Relaxed surfaces of BaWN3 (P21/c)

Miller indices refer to the conventional cell with roughly a = 7.6 Å, b = 5.8 Å, c = 10.3 Å, beta = 131.2°. A slab's termination, or an adsorbate's site, needn't be the most stable one. Unless it was free, the lattice is the bulk crystal's, which may come from another functional.

A (100) slab (16 Ba, 48 N and 16 W atoms), relaxed in r2SCAN with the first 28 atoms held:
80
Lattice="10.2268 0 0 0 11.4639 0 0 0 27.2476" pbc="T T F"
N 0.143 0.343 11.951
N 5.257 2.523 11.951
N 0.143 6.075 11.951
N 5.257 8.255 11.951
W 9.819 4.228 12.14
W 4.706 4.37 12.14
W 9.819 9.96 12.14
W 4.706 10.102 12.14
N 2.958 4.261 12.408
N 8.071 4.337 12.408
N 2.958 9.993 12.408
N 8.071 10.069 12.408
Ba 7.736 1.372 12.895
Ba 2.622 1.494 12.895
Ba 7.736 7.103 12.895
Ba 2.622 7.226 12.895
N 0.2 3.239 13.624
N 5.313 5.359 13.624
N 0.2 8.971 13.624
N 5.313 11.091 13.624
N 4.697 0.373 14.569
N 9.81 2.493 14.569
N 4.697 6.105 14.569
N 9.81 8.225 14.569
Ba 7.387 4.238 15.298
Ba 2.274 4.36 15.298
Ba 7.387 9.969 15.298
Ba 2.274 10.092 15.298
N 9.511 5.512 7.868
N 4.398 8.818 7.868
N 9.946 6.106 8.757
N 4.833 8.224 8.757
N 10.089 0.308 8.999
N 4.975 2.558 8.999
Ba 2.709 3.954 9.415
Ba 7.823 10.376 9.415
Ba 7.429 3.994 9.465
Ba 2.316 10.336 9.465
N 2.109 7.159 10.057
N 7.223 7.171 10.057
W 0.321 1.388 10.345
N 7.242 1.353 10.274
N 2.128 1.513 10.274
W 5.434 1.478 10.345
W 0.381 7.113 10.307
W 5.495 7.217 10.307
N 9.965 3.276 10.506
N 4.852 11.054 10.506
N 4.969 5.395 10.571
N 10.082 8.934 10.571
N 7.049 7.042 15.946
N 1.935 7.287 15.946
N 1.763 1.295 16.077
W 5.114 1.36 16.104
W 0 1.506 16.104
N 6.876 1.571 16.077
W 5.285 6.991 16.131
W 0.171 7.339 16.131
N 4.404 3.17 16.321
N 9.517 11.159 16.321
N 9.892 5.5 16.571
N 4.779 8.83 16.571
N 4.72 0.243 17.646
N 9.833 2.623 17.646
N 5.016 5.901 17.733
N 10.13 8.429 17.733
W 4.201 4.149 17.936
W 9.314 10.181 17.936
W 0.26 4.379 18.014
W 5.373 9.951 18.014
N 2.249 4.336 18.175
N 7.362 9.994 18.175
Ba 7.855 6.819 18.606
Ba 2.742 7.511 18.606
Ba 2.337 1.261 18.778
Ba 7.451 1.605 18.778
N 4.978 3.176 19.176
N 10.091 11.154 19.176
N 9.622 4.987 19.412
N 4.509 9.343 19.412

A (10-2) slab (12 Ba, 36 N and 12 W atoms), relaxed in r2SCAN with the first 28 atoms held:
60
Lattice="5.732 0 0 0 11.4496 0 0 0 30.8344" pbc="T T F"
N 4.337 4.27 12.384
N 4.261 9.995 12.384
Ba 1.372 4.762 12.709
Ba 1.494 10.487 12.709
Ba 4.36 1.447 13.012
Ba 4.238 7.172 13.012
N 1.395 1.94 13.338
N 1.471 7.665 13.338
W 1.504 2.241 15.081
N 5.359 5.537 15.118
W 1.362 7.966 15.081
N 3.239 11.262 15.118
N 2.523 3.866 15.206
N 0.343 9.591 15.206
N 5.389 2.44 15.628
N 3.209 8.165 15.628
N 2.493 0.769 15.716
N 0.373 6.494 15.716
W 4.37 4.066 15.753
W 4.228 9.79 15.753
N 4.261 4.367 17.496
N 4.337 10.091 17.496
Ba 1.494 4.859 17.822
Ba 1.372 10.584 17.822
Ba 4.238 1.544 18.125
Ba 4.36 7.269 18.125
N 1.471 2.037 18.451
N 1.395 7.762 18.451
N 1.103 2.03 7.937
N 1.763 7.755 7.937
Ba 3.702 1.083 8.319
Ba 4.896 6.808 8.319
W 0.964 2.736 9.528
N 5.616 4.368 9.547
W 1.902 8.461 9.528
N 2.982 10.092 9.547
N 2.775 2.871 10.182
N 0.091 8.595 10.182
N 5.355 0.191 10.28
N 3.243 5.916 10.28
N 0.063 1.414 10.52
N 2.803 7.139 10.52
W 4.014 4.289 10.601
W 4.584 10.014 10.601
W 1.148 2.018 20.233
W 1.718 7.742 20.233
N 2.929 4.893 20.315
N 5.669 10.618 20.315
N 0.377 0.39 20.554
N 2.489 6.115 20.554
N 5.641 3.436 20.653
N 2.957 9.161 20.653
N 2.75 1.939 21.287
W 3.83 3.57 21.306
N 0.116 7.664 21.287
W 4.768 9.295 21.306
Ba 0.836 5.224 22.515
Ba 2.03 10.949 22.515
N 3.969 4.276 22.898
N 4.629 10.001 22.898

A (100) slab (8 Ba, 24 N and 8 W atoms), relaxed in r2SCAN:
40
Lattice="5.732 0 0 0 10.2268 0 0 0 26.3023" pbc="T T F"
N 5.613 4.8 8.181
N 2.985 9.914 8.181
Ba 1.346 2.483 8.487
Ba 1.52 7.596 8.487
N 4.026 2.156 9.235
N 4.572 7.269 9.235
W 4.077 0.377 9.414
W 4.521 5.49 9.414
N 0.286 0.05 9.707
N 2.58 5.163 9.707
N 3.219 0.135 11.163
W 1.476 4.782 11.164
N 5.379 5.248 11.163
W 1.39 9.895 11.164
N 1.47 3.031 11.436
N 1.396 8.145 11.436
Ba 4.395 2.667 11.887
Ba 4.203 7.781 11.887
N 0.376 0.336 12.769
N 2.49 5.45 12.769
N 3.242 4.777 13.533
N 5.356 9.89 13.533
Ba 1.529 2.446 14.415
Ba 1.337 7.56 14.415
N 4.336 2.082 14.866
N 4.262 7.195 14.866
W 4.342 0.331 15.138
N 0.353 4.979 15.14
W 4.256 5.445 15.138
N 2.513 10.092 15.14
N 3.152 5.064 16.596
N 5.446 10.177 16.596
W 1.211 4.737 16.888
W 1.655 9.85 16.888
N 1.16 2.957 17.068
N 1.706 8.071 17.068
Ba 4.212 2.631 17.815
Ba 4.386 7.744 17.815
N 2.747 0.313 18.122
N 0.119 5.427 18.122

A (10-1) slab (8 Ba, 24 N and 8 W atoms), relaxed in r2SCAN with the first 18 atoms held:
40
Lattice="5.732 0 0 0 7.7479 0 0 0 30.7284" pbc="T T F"
N 1.395 3.314 12.714
Ba 4.36 2.728 12.794
N 2.523 5.993 12.846
W 4.37 6.504 13.126
W 1.504 4.69 13.825
N 5.389 5.201 14.105
N 4.261 0.133 14.237
Ba 1.494 0.718 14.157
N 2.493 4.003 15.273
N 3.239 2.889 15.455
N 1.471 6.76 16.492
N 0.343 1.692 16.624
Ba 4.238 6.175 16.572
W 4.228 2.203 16.903
W 1.362 0.388 17.603
N 3.209 0.899 17.882
Ba 1.372 4.164 17.934
N 4.337 3.579 18.014
N 3.636 4.192 7.943
Ba 4.253 6.632 8.617
N 5.587 1.791 8.722
N 1.563 7.154 9.034
W 4.19 3.057 9.187
W 1.194 0.997 9.742
N 2.705 2.077 9.953
Ba 1.529 4.783 10.358
N 4.692 4.196 10.525
N 0.305 0.57 11.464
N 5.315 7.252 11.658
N 0.417 7.388 19.071
N 5.427 6.323 19.265
N 1.04 2.696 20.203
Ba 4.203 2.11 20.37
N 3.027 4.815 20.775
W 4.538 5.896 20.986
W 1.542 3.835 21.542
N 4.169 7.487 21.695
N 0.145 5.101 22.006
Ba 1.479 0.261 22.112
N 2.096 2.7 22.785
